Bi2TlO4F (C2/m)

This crystal was built from Bi2InO4F (C2/m; itself a constructed crystal) by replacing In by Tl.

The geometry is from r2SCAN (our DFT code, 500 eV cutoff) under symmetry constraints. Single-point runs followed with the hybrid HSE06 (VASP). Values from PBEsol (our DFT code) follow a separate relaxation.

Computing times, on virtual CPUs of a shared AMD EPYC server
Method | k-points | One run
r2SCAN (our DFT code) | 8×8×4 | 67 s on 1 CPU
PBEsol (our DFT code) | 8×8×4 | 46 s on 1 CPU
r2SCAN+D3(BJ) (our DFT code) | 8×8×4 | 37 s on 1 CPU
TASK (VASP) | 8×8×4 | not given
B1WC (VASP) | 4×4×2 | not given
HSE06 (VASP) | 4×4×2 | not given
RPA@r2SCAN (VASP) | n/a | not given
One run is the wall time to compute the 8-atom cell from scratch, at fixed geometry with those k-points, plus any analysis of its bands, orbitals and charges, which differs between methods. The RPA's time for a cell covers about twenty starts of its program, on the primitive cell and several k-meshes, which count as one run.

Spin-orbit coupling is left out of the properties listed below, though the crystal holds Bi and Tl.

The crystal is monoclinic (C2/m). Its primitive cell in POSCAR format:
Bi2TlO4F
1.0
5.4089 -1.7461 0.0645
5.4089 1.7461 0.0645
-2.828 0 6.1799
O F Tl Bi
4 1 1 2
Direct
0.1838 0.1838 0.3324
0.8162 0.8162 0.6676
0.3704 0.3704 0.0268
0.6296 0.6296 0.9732
0.5 0.5 0.5
0 0 0
0.1944 0.1944 0.6973
0.8056 0.8056 0.3027

Tl has 6 O at 2.29 to 2.33 Å; Bi has 2 F at 2.64 and 6 O at 2.25 to 2.85 Å.

Property | Method and value
Band gap (eV) | r2SCAN gives 1.95, HSE06 gives 2.64, PBEsol gives 1.57
Formation energy (eV/atom) | r2SCAN gives −1.341, PBEsol gives −1.290
Volume per atom (Å³) | r2SCAN gives 14.67, PBEsol gives 14.45
Mean static permittivity | r2SCAN gives 39.5, PBEsol gives 40.0
Harmonic-mean electron mass (m_e) | r2SCAN gives 0.586, PBEsol gives 0.548
Harmonic-mean hole mass (m_e) | PBEsol gives 1.20

In r2SCAN the gap is indirect; the valence edge is mainly O p.

At 0 K, r2SCAN finds no imaginary vibration at the zone centre, though PBEsol finds almost no stiffness against one strain. The RPA's numerical error is about 5 meV per atom in a crystal with a clear gap and 15 in one without, or at times three times that, so it doesn't resolve smaller differences. In RPA@r2SCAN (VASP), at the r2SCAN geometry, this crystal's formation energy from the elements is −1.343 eV/atom.